Relaxed structures: I4/mmm CsAuCl3(112) on F-43m InP(110)

1 cell of CsAuCl3(112) on 3 of InP(110), with [11-1] along [1-1-2]; the film is strained by −1.6% and −3.6% in the plane and +3.1% along its normal. The learned potential PET-MAD placed the film on the substrate, for up to three pairs of terminations. DFT then relaxed up to 6 Å on each side of the interface, with the rest of the substrate held and the rest of the film rigid, and the same atoms of each slab alone.

The interface (12 Au, 36 Cl, 12 Cs, 33 In and 33 P atoms), relaxed in r2SCAN+rVV10:
126
Lattice="4.162 5.886 0 -8.3241 5.886 0 0 0 60.48" pbc="T T F"
P -2.083 4.235 7.368
P 2.079 4.235 7.368
P -2.083 10.121 7.368
In -4.165 5.468 8.028
In -0.003 5.468 8.028
In -4.165 11.354 8.028
In -2.078 2.93 9.588
In -6.24 8.816 9.588
In -2.078 8.816 9.588
P 0.002 1.466 9.688
P -4.16 7.352 9.688
P 0.002 7.352 9.688
P -2.08 4.383 11.722
P 2.082 4.383 11.722
P -2.08 10.269 11.722
In -4.16 5.865 11.782
In 0.002 5.865 11.782
In -4.16 11.752 11.782
P 0 1.472 13.828
In -2.081 2.943 13.828
In 2.081 2.943 13.828
P -4.162 7.357 13.828
P 0 7.357 13.828
In -2.081 8.829 13.828
In 0 0 15.909
P -6.243 4.414 15.909
P -2.081 4.415 15.909
P 2.081 4.415 15.909
In -4.162 5.886 15.909
In 0 5.886 15.909
P 0 1.472 17.99
In -2.081 2.943 17.99
In 2.081 2.943 17.99
P -4.162 7.357 17.99
P 0 7.357 17.99
In -2.081 8.829 17.99
In 0 0 20.071
P -6.243 4.414 20.071
P -2.081 4.415 20.071
P 2.081 4.415 20.071
In -4.162 5.886 20.071
In 0 5.886 20.071
P 0 1.472 22.152
In -2.081 2.943 22.152
In 2.081 2.943 22.152
P -4.162 7.357 22.152
P 0 7.357 22.152
In -2.081 8.829 22.152
P -6.244 4.429 24.213
In -4.145 5.874 24.209
In -0.003 5.868 24.235
In 4.143 5.883 24.213
P -2.09 4.387 24.256
P 2.085 4.389 24.277
P -0.009 1.566 26.208
In -2.064 8.779 26.236
P -4.135 7.341 26.289
P -0.005 7.307 26.349
In -2.128 2.984 26.415
In -6.195 8.812 26.405
P -6.252 4.606 28.14
In -0.14 5.561 28.214
In 4.032 5.947 28.199
In -3.956 5.77 28.268
P 2.091 4.397 28.489
P -2.128 4.122 28.677
Cl -2.096 9.403 29.906
Cl 0.16 1.458 30.191
Cl -4.281 6.959 30.373
Cl -0.006 6.865 30.465
Au 2.487 4.065 30.689
Au -1.591 6.302 32.023
Cs -2.094 2.641 32.386
Cs -6.391 5.671 32.575
Cl 2.957 4.272 32.995
Cl -3.011 5.713 33.727
Cl -1.144 8.59 34.245
Cl 0.679 2.411 34.458
Au -4.434 4.002 35.942
Au -0.302 1.022 36.048
Cl -2.283 2.409 36.029
Cs -4.383 8.38 35.981
Cl -6.643 5.512 36.075
Cs -0.316 5.475 36.09
Cl -3.538 5.287 37.647
Cl 2.946 5.602 37.751
Cl -1.404 8.282 38.114
Cl 0.912 2.721 38.219
Cs -2.318 2.592 39.856
Au 1.848 4.062 39.859
Cs -6.466 5.528 39.858
Cl -0.392 5.635 39.854
Au -2.311 7.001 39.857
Cl -4.23 8.37 39.862
Cl 2.787 5.403 41.497
Cl -3.215 5.718 41.6
Cl 0.759 2.512 41.964
Cl -1.087 8.723 42.069
Au -0.148 1.231 43.706
Cl -2.067 2.6 43.711
Au -4.312 4.178 43.709
Cs -0.14 5.644 43.708
Cl -6.553 5.751 43.704
Cs -4.317 8.594 43.706
Cl -3.374 5.519 45.346
Cl 3.11 5.834 45.45
Cl -1.239 8.515 45.813
Cl 1.076 2.953 45.919
Cs -2.154 2.824 47.556
Au 2.013 4.295 47.558
Cs -6.301 5.761 47.557
Cl -0.228 5.867 47.553
Au -2.147 7.234 47.556
Cl -4.066 8.603 47.561
Cl 2.951 5.629 49.19
Cl -3.074 5.926 49.256
Cl 0.892 2.705 49.864
Cl -0.949 8.919 49.974
Cs -0.043 5.807 51.283
Cs -4.181 8.747 51.281
Au -0.063 1.351 51.52
Cl -1.983 2.769 51.517
Cl -6.408 5.903 51.509
Au -4.134 4.421 51.551
Cl 3.084 5.794 53.048
Cl -3.135 5.835 53.068

The strained slab of I4/mmm CsAuCl3(112) alone (12 Au, 36 Cl and 12 Cs atoms), relaxed in r2SCAN+rVV10:
60
Lattice="4.162 5.886 0 -8.3241 5.886 0 0 0 35.84" pbc="T T F"
Cl -1.405 8.323 6.646
Cl 0.651 2.402 6.667
Au 1.659 3.827 8.166
Cl -0.463 5.456 8.193
Au -2.406 6.908 8.175
Cl -4.422 8.256 8.193
Cs -2.437 2.43 8.389
Cs -6.615 5.388 8.389
Cl 2.637 5.211 9.753
Cl -3.37 5.545 9.8
Cl 0.578 2.306 10.477
Cl -1.27 8.512 10.502
Au -4.493 3.962 12.131
Cs -0.336 5.42 12.102
Cs -4.5 8.367 12.102
Au -0.347 0.994 12.165
Cl -2.299 2.382 12.163
Cl -6.712 5.503 12.155
Cl -3.572 5.279 13.788
Cl 2.913 5.594 13.891
Cl -1.437 8.275 14.255
Cl 0.878 2.714 14.36
Cs -2.352 2.584 15.997
Au 1.815 4.055 16
Cs -6.499 5.521 15.999
Cl -0.426 5.627 15.995
Au -2.345 6.994 15.997
Cl -4.264 8.363 16.002
Cl 2.753 5.396 17.637
Cl -3.248 5.71 17.741
Cl 0.726 2.505 18.104
Cl -1.12 8.716 18.21
Au -0.181 1.224 19.847
Au -4.346 4.171 19.849
Cs -0.174 5.637 19.848
Cl -6.587 5.744 19.844
Cs -4.351 8.587 19.847
Cl -2.101 2.593 19.852
Cl -3.408 5.512 21.487
Cl 3.077 5.826 21.59
Cl -1.273 8.507 21.954
Cl 1.043 2.946 22.059
Cs -2.187 2.817 23.696
Au 1.979 4.287 23.699
Cs -6.335 5.753 23.698
Cl -0.261 5.86 23.694
Au -2.18 7.226 23.696
Cl -4.1 8.595 23.701
Cl 2.917 5.621 25.331
Cl -3.108 5.919 25.397
Cl 0.859 2.697 26.005
Cl -0.982 8.912 26.114
Cs -0.077 5.799 27.424
Cs -4.215 8.739 27.422
Cl -6.442 5.895 27.649
Au -0.096 1.344 27.66
Cl -2.016 2.761 27.657
Au -4.168 4.413 27.692
Cl -3.169 5.827 29.209
Cl 3.05 5.786 29.189
